Relaxed structures: Cmce LaOS(201) on P42/mnm TiO2(100)

1 cell of LaOS(201) on 4 of TiO2(100), with [010] along [001]; the film is strained by +3.5% and −0.2% in the plane and −1.7% along its normal. The learned potential PET-MAD placed the film on the substrate, for up to three pairs of terminations. DFT then relaxed up to 6 Å on each side of the interface, with the rest of the substrate held and the rest of the film rigid, and the same atoms of each slab alone.

The interface (18 La, 82 O, 18 S and 32 Ti atoms), relaxed in r2SCAN+rVV10:
150
Lattice="-5.9148 0 0 -2.9574 -9.175 0 0 0 51.2" pbc="T T F"
O -5.917 -7.46 6.623
O -2.959 -7.46 6.623
O -5.917 -2.873 6.623
O -2.959 -2.873 6.623
Ti -7.397 -6.964 7.598
Ti -4.44 -6.964 7.598
Ti -4.44 -2.377 7.598
Ti -1.482 -2.377 7.598
O -5.912 -5.762 8.38
O -2.955 -5.762 8.38
O -5.912 -1.175 8.38
O -2.955 -1.175 8.38
O -7.393 -8.17 8.966
O -4.435 -8.17 8.966
O -4.435 -3.583 8.966
O -1.478 -3.583 8.966
Ti -5.925 -4.62 9.84
Ti -2.967 -4.62 9.84
Ti -5.925 -0.033 9.84
Ti -2.967 -0.033 9.84
O -7.394 -5.435 10.735
O -4.437 -5.435 10.735
O -4.437 -0.848 10.735
O -1.479 -0.848 10.735
O -5.914 -7.725 11.248
O -2.957 -7.725 11.248
O -5.914 -3.138 11.248
O -2.957 -3.138 11.248
Ti -7.393 -6.881 12.153
Ti -4.436 -6.881 12.153
Ti -4.436 -2.294 12.153
Ti -1.479 -2.294 12.153
O -5.915 -5.983 13.051
O -2.957 -5.983 13.051
O -5.915 -1.396 13.051
O -2.957 -1.396 13.051
O -7.393 -8.277 13.549
O -4.436 -8.277 13.549
O -4.436 -3.689 13.549
O -1.479 -3.689 13.549
Ti -5.915 -4.588 14.447
Ti -2.957 -4.588 14.447
Ti -2.957 0 14.447
Ti 0 0 14.447
O -7.394 -5.485 15.345
O -4.436 -5.485 15.345
O -4.436 -0.898 15.345
O -1.479 -0.898 15.345
O -5.915 -7.779 15.843
O -2.957 -7.779 15.843
O -5.915 -3.192 15.843
O -2.957 -3.192 15.843
Ti -7.393 -6.881 16.741
Ti -4.436 -6.881 16.741
Ti -4.436 -2.294 16.741
Ti -1.479 -2.294 16.741
O -5.915 -5.983 17.639
O -2.957 -5.983 17.639
O -5.915 -1.396 17.639
O -2.957 -1.396 17.639
O -7.393 -8.277 18.137
O -4.436 -8.277 18.137
O -4.436 -3.689 18.137
O -1.479 -3.689 18.137
Ti -5.915 -4.588 19.034
Ti -2.957 -4.588 19.034
Ti -2.957 0 19.034
Ti 0 0 19.034
O -7.399 -5.487 19.914
O -4.429 -5.483 19.901
O -4.445 -0.888 19.927
O -1.473 -0.876 19.929
O -2.945 -7.764 20.438
O -5.905 -3.213 20.446
O -5.93 -7.781 20.465
O -2.96 -3.201 20.477
Ti -7.415 -6.891 21.308
Ti -4.407 -6.911 21.347
Ti -4.486 -2.364 21.273
Ti -1.621 -2.177 21.417
O -5.938 -5.907 22.147
O -2.959 -5.857 22.19
O -5.917 -1.378 22.211
O -2.959 -1.318 22.221
O -4.323 -8.133 22.733
O -4.498 -3.518 22.84
O -7.42 -8.069 22.873
O -1.49 -3.503 22.871
Ti -5.979 -4.756 23.541
Ti -2.992 -4.457 23.56
Ti -5.701 -0.218 23.577
Ti -5.8 -8.786 23.886
O -4.51 -5.493 24.362
O -7.431 -5.365 24.521
O -4.268 -0.63 24.676
O -1.107 -0.229 24.839
O -5.85 -7.627 25.166
La -3.195 -6.98 25.668
S -3.574 -3.877 25.99
S -2.11 -2.765 26.927
La -6.018 -8.943 27.17
O -7.556 -7.036 27.425
O -4.562 -7.01 27.524
La -6.026 -5.047 27.701
S -5.191 -1.795 27.992
S -0.785 -0.773 29.046
La -3.034 -6.827 29.354
O -7.438 -4.923 29.557
O -4.512 -4.9 29.557
La -3.042 -2.997 29.851
S -6.696 -9.017 30.129
S -5.224 -7.953 31.182
La -6.001 -4.748 31.469
O -4.564 -2.851 31.757
O -1.596 -2.85 31.757
La -6 -0.952 32.045
S -2.264 -6.922 32.327
S -3.816 -5.907 33.352
La -3.039 -2.701 33.636
O -4.476 -0.801 33.923
O -1.529 -0.803 33.923
La -5.998 -8.081 34.211
S -6.777 -4.875 34.498
S -5.223 -3.857 35.515
La -6.001 -0.652 35.802
O -7.521 -7.93 36.09
O -4.553 -7.929 36.09
La -3.043 -6.03 36.378
S -2.264 -2.825 36.66
S -3.816 -1.811 37.685
La -5.996 -7.78 37.969
O -7.433 -5.88 38.256
O -4.487 -5.881 38.256
La -5.998 -3.984 38.544
S -0.862 -0.779 38.831
S -8.215 -8.905 39.868
La -3.071 -5.744 40.154
O -4.579 -3.838 40.393
O -1.613 -3.792 40.462
La -3.057 -1.928 40.643
S -5.269 -7.888 40.987
S -6.795 -6.829 42
La -6.056 -3.778 42.281
O -4.491 -1.918 42.495
O -1.524 -1.607 42.7
La -8.784 -8.983 42.85
S -3.818 -5.761 43.181
S -2.445 -4.573 44.25
La -3.158 -1.728 44.318
O -4.689 -0.268 44.658

The strained slab of Cmce LaOS(201) alone (18 La, 18 O and 18 S atoms), relaxed in r2SCAN+rVV10:
54
Lattice="-5.9148 0 0 -2.9574 -9.175 0 0 0 33.6" pbc="T T F"
S -4.364 -4.35 7.063
O -4.649 -8.527 7.237
La -3.226 -6.951 7.509
S -2.98 -4.1 8.631
La -5.851 -8.895 9.005
O -7.431 -7.148 9.153
O -4.52 -6.958 9.459
La -5.86 -5.022 9.594
S -5.172 -1.961 9.734
S -0.778 -0.959 10.811
La -2.931 -6.816 11.163
O -7.409 -4.901 11.396
O -4.467 -4.955 11.557
La -3.07 -3.037 11.734
S -6.702 -9.058 12.012
S -5.224 -7.978 13.047
La -6.001 -4.773 13.335
O -4.564 -2.877 13.622
O -1.596 -2.875 13.622
La -6 -0.977 13.91
S -2.264 -6.947 14.193
S -3.816 -5.932 15.217
La -3.039 -2.726 15.501
O -4.476 -0.827 15.788
O -1.529 -0.828 15.788
La -5.998 -8.106 16.076
S -6.777 -4.9 16.363
S -5.224 -3.882 17.38
La -6.001 -0.677 17.668
O -7.521 -7.955 17.955
O -4.553 -7.954 17.955
La -3.043 -6.056 18.243
S -2.264 -2.851 18.525
S -3.816 -1.836 19.55
La -5.996 -7.805 19.834
O -7.433 -5.905 20.121
O -4.487 -5.907 20.121
La -5.998 -4.01 20.409
S -0.863 -0.804 20.696
S -8.215 -8.93 21.733
La -3.071 -5.769 22.019
O -4.579 -3.864 22.258
O -1.614 -3.817 22.327
La -3.057 -1.953 22.508
S -5.269 -7.913 22.852
S -6.795 -6.854 23.865
La -6.056 -3.803 24.146
O -4.491 -1.943 24.36
O -1.524 -1.633 24.565
La -8.784 -9.008 24.715
S -3.818 -5.786 25.046
S -2.445 -4.599 26.115
La -3.158 -1.753 26.183
O -4.689 -0.293 26.523
